Relaxed structures: Fm-3m Cu(111) on Pnnm InS(010)

13 cells of Cu(111) on 4 of InS(010), with [13-4] along [100]; the film is strained by +0.4% and −1.4% in the plane and +0.3% along its normal. The learned potential PET-MAD placed the film on the substrate, for up to three pairs of terminations. DFT then relaxed up to 6 Å on each side of the interface, with the rest of the substrate held and the rest of the film rigid, and the same atoms of each slab alone.

The interface (Cu78In40S40), relaxed in r2SCAN+rVV10:
158
Lattice="0 8.9754 0 -7.9088 -4.4877 0 0 0 51.2" pbc="T T F"
S -5.947 -2.648 6.868
S -5.947 1.839 6.868
S -1.993 1.839 6.868
S -1.993 6.327 6.868
In -3.974 0.786 7.852
In -0.019 0.785 7.852
In -3.974 5.273 7.852
In -0.019 5.273 7.852
In -7.908 -0.563 10.279
In -3.953 -0.563 10.279
In -7.908 3.924 10.279
In -3.953 3.924 10.279
S -5.932 -2.159 10.615
S -5.932 2.329 10.615
S -1.977 2.329 10.615
S -1.977 6.816 10.615
S -3.954 0.085 12.711
S 0 0.085 12.711
S -3.954 4.572 12.711
S 0 4.572 12.711
In -5.932 -2.804 13.072
In -5.932 1.684 13.072
In -1.977 1.684 13.072
In -1.977 6.171 13.072
In -5.932 -1.684 15.622
In -5.932 2.804 15.622
In -1.977 2.804 15.622
In -1.977 7.292 15.622
S -3.954 -0.085 15.983
S -3.954 4.403 15.983
S 0 4.403 15.983
S 0 8.891 15.983
S -5.932 -2.328 18.061
S -5.932 2.159 18.061
S -1.977 2.159 18.061
S -1.977 6.647 18.061
In -3.954 0.56 18.422
In 0 0.56 18.422
In -3.954 5.048 18.422
In 0 5.048 18.422
In -3.954 -0.56 20.972
In -3.954 3.928 20.972
In 0 3.928 20.972
In 0 8.415 20.972
S -5.932 -2.159 21.333
S -5.932 2.328 21.333
S -1.977 2.328 21.333
S -1.977 6.816 21.333
S -3.954 0.085 23.411
S 0 0.085 23.411
S -3.954 4.572 23.411
S 0 4.572 23.411
In -5.932 -2.804 23.772
In -5.932 1.684 23.772
In -1.977 1.684 23.772
In -1.977 6.171 23.772
In -5.932 -1.684 26.322
In -5.932 2.804 26.322
In -1.977 2.804 26.322
In -1.977 7.292 26.322
S -3.954 -0.085 26.683
S -3.954 4.403 26.683
S 0 4.403 26.683
S 0 8.891 26.683
S -5.969 -2.305 28.769
S -5.912 2.176 28.773
S -1.953 2.163 28.79
S -1.981 6.683 28.766
In -3.93 0.562 29.112
In -3.984 5.084 29.087
In -0.006 5.068 29.082
In -7.906 -3.978 29.153
In -7.837 -0.224 31.716
In -3.905 -0.233 31.786
In -7.748 3.965 31.847
In -4.058 4.574 31.812
S -5.949 -2.053 32.18
S -5.929 1.789 32.196
S -2.097 2.832 32.234
S -2.063 6.733 32.176
Cu -5.531 5.311 34.012
Cu -7.338 -1.934 34.135
Cu -4.94 -1.225 34.146
Cu -2.525 -0.573 34.104
Cu -6.804 0.542 34.116
Cu -4.353 1.171 34.09
Cu -6.16 2.955 34.131
Cu -1.26 4.226 34.108
Cu -3.112 5.972 34.145
Cu -0.714 6.702 34.123
Cu -1.901 1.778 34.171
Cu -3.703 3.575 34.193
Cu -0.068 0.154 34.285
Cu -6.93 -3.315 36.221
Cu -6.347 -0.896 36.196
Cu -3.918 -0.23 36.153
Cu -1.497 0.456 36.225
Cu -5.725 1.509 36.189
Cu -3.313 2.191 36.21
Cu -0.858 2.852 36.186
Cu -7.565 3.195 36.214
Cu -5.14 3.933 36.164
Cu -2.678 4.604 36.214
Cu -0.272 5.282 36.163
Cu -4.51 6.335 36.184
Cu -2.09 7.014 36.202
Cu -5.319 0.094 38.242
Cu -2.277 3.189 38.25
Cu -6.543 4.228 38.247
Cu -5.926 -2.321 38.262
Cu -3.498 -1.629 38.253
Cu -7.76 -0.602 38.251
Cu -2.905 0.781 38.258
Cu -0.457 1.46 38.267
Cu -7.151 1.8 38.258
Cu -4.722 2.52 38.258
Cu -4.112 4.924 38.254
Cu -1.667 5.608 38.261
Cu -1.064 8.028 38.255
Cu -7.357 -2.003 40.316
Cu -4.923 -1.312 40.316
Cu -2.49 -0.622 40.316
Cu -0.056 0.068 40.316
Cu -6.748 0.414 40.316
Cu -4.315 1.104 40.316
Cu -1.881 1.794 40.316
Cu -6.14 2.83 40.316
Cu -3.706 3.52 40.316
Cu -1.273 4.211 40.316
Cu -5.532 5.246 40.316
Cu -3.098 5.937 40.316
Cu -0.665 6.627 40.316
Cu -6.948 -3.384 42.355
Cu -6.34 -0.968 42.355
Cu -3.907 -0.277 42.355
Cu -1.473 0.413 42.355
Cu -5.732 1.449 42.355
Cu -3.298 2.139 42.355
Cu -0.865 2.829 42.355
Cu -7.557 3.175 42.355
Cu -5.123 3.865 42.355
Cu -2.69 4.556 42.355
Cu -0.256 5.246 42.355
Cu -4.515 6.281 42.355
Cu -2.082 6.972 42.355
Cu -5.925 -2.357 44.39
Cu -3.492 -1.667 44.39
Cu -7.75 -0.631 44.39
Cu -5.317 0.059 44.39
Cu -2.884 0.75 44.39
Cu -0.45 1.44 44.39
Cu -7.142 1.785 44.39
Cu -4.709 2.476 44.39
Cu -2.275 3.166 44.39
Cu -6.534 4.202 44.39
Cu -4.1 4.892 44.39
Cu -1.667 5.582 44.39
Cu -1.058 7.999 44.39

The strained slab of Fm-3m Cu(111) alone (Cu78), relaxed in r2SCAN+rVV10:
78
Lattice="0 8.9754 0 -7.9088 -4.4877 0 0 0 24" pbc="T T F"
Cu -7.358 -1.922 6.868
Cu -4.925 -1.232 6.867
Cu -2.491 -0.542 6.868
Cu -0.058 0.149 6.868
Cu -6.75 0.494 6.868
Cu -4.317 1.184 6.868
Cu -1.883 1.874 6.868
Cu -6.142 2.91 6.868
Cu -3.708 3.601 6.868
Cu -1.275 4.291 6.868
Cu -5.533 5.327 6.867
Cu -3.1 6.017 6.868
Cu -0.666 6.707 6.868
Cu -6.931 -3.325 8.912
Cu -6.323 -0.908 8.912
Cu -3.889 -0.218 8.911
Cu -1.456 0.472 8.912
Cu -5.714 1.508 8.912
Cu -3.281 2.199 8.912
Cu -0.848 2.888 8.911
Cu -7.54 3.234 8.912
Cu -5.106 3.925 8.911
Cu -2.673 4.615 8.912
Cu -0.239 5.305 8.912
Cu -4.498 6.341 8.912
Cu -2.064 7.031 8.912
Cu -5.911 -2.312 10.963
Cu -3.477 -1.621 10.963
Cu -7.736 -0.586 10.963
Cu -5.302 0.104 10.963
Cu -2.869 0.795 10.963
Cu -0.436 1.485 10.963
Cu -7.128 1.83 10.963
Cu -4.694 2.521 10.963
Cu -2.261 3.211 10.963
Cu -6.519 4.247 10.963
Cu -4.086 4.937 10.963
Cu -1.652 5.628 10.963
Cu -1.044 8.044 10.963
Cu -7.329 -1.978 13.02
Cu -4.896 -1.287 13.02
Cu -2.462 -0.597 13.02
Cu -0.029 0.094 13.02
Cu -6.721 0.439 13.02
Cu -4.287 1.129 13.02
Cu -1.854 1.82 13.02
Cu -6.113 2.855 13.02
Cu -3.679 3.546 13.02
Cu -1.246 4.236 13.02
Cu -5.504 5.272 13.02
Cu -3.071 5.962 13.02
Cu -0.637 6.653 13.02
Cu -6.921 -3.359 15.059
Cu -6.313 -0.942 15.059
Cu -3.879 -0.252 15.059
Cu -1.446 0.438 15.059
Cu -5.704 1.474 15.059
Cu -3.271 2.164 15.059
Cu -0.837 2.855 15.059
Cu -7.529 3.2 15.059
Cu -5.096 3.89 15.059
Cu -2.663 4.581 15.059
Cu -0.229 5.271 15.059
Cu -4.488 6.307 15.059
Cu -2.054 6.997 15.059
Cu -5.898 -2.332 17.094
Cu -3.465 -1.641 17.094
Cu -7.723 -0.606 17.094
Cu -5.29 0.085 17.094
Cu -2.856 0.775 17.094
Cu -0.423 1.465 17.094
Cu -7.115 1.81 17.094
Cu -4.681 2.501 17.094
Cu -2.248 3.191 17.094
Cu -6.506 4.227 17.094
Cu -4.073 4.917 17.094
Cu -1.639 5.608 17.094
Cu -1.031 8.024 17.094
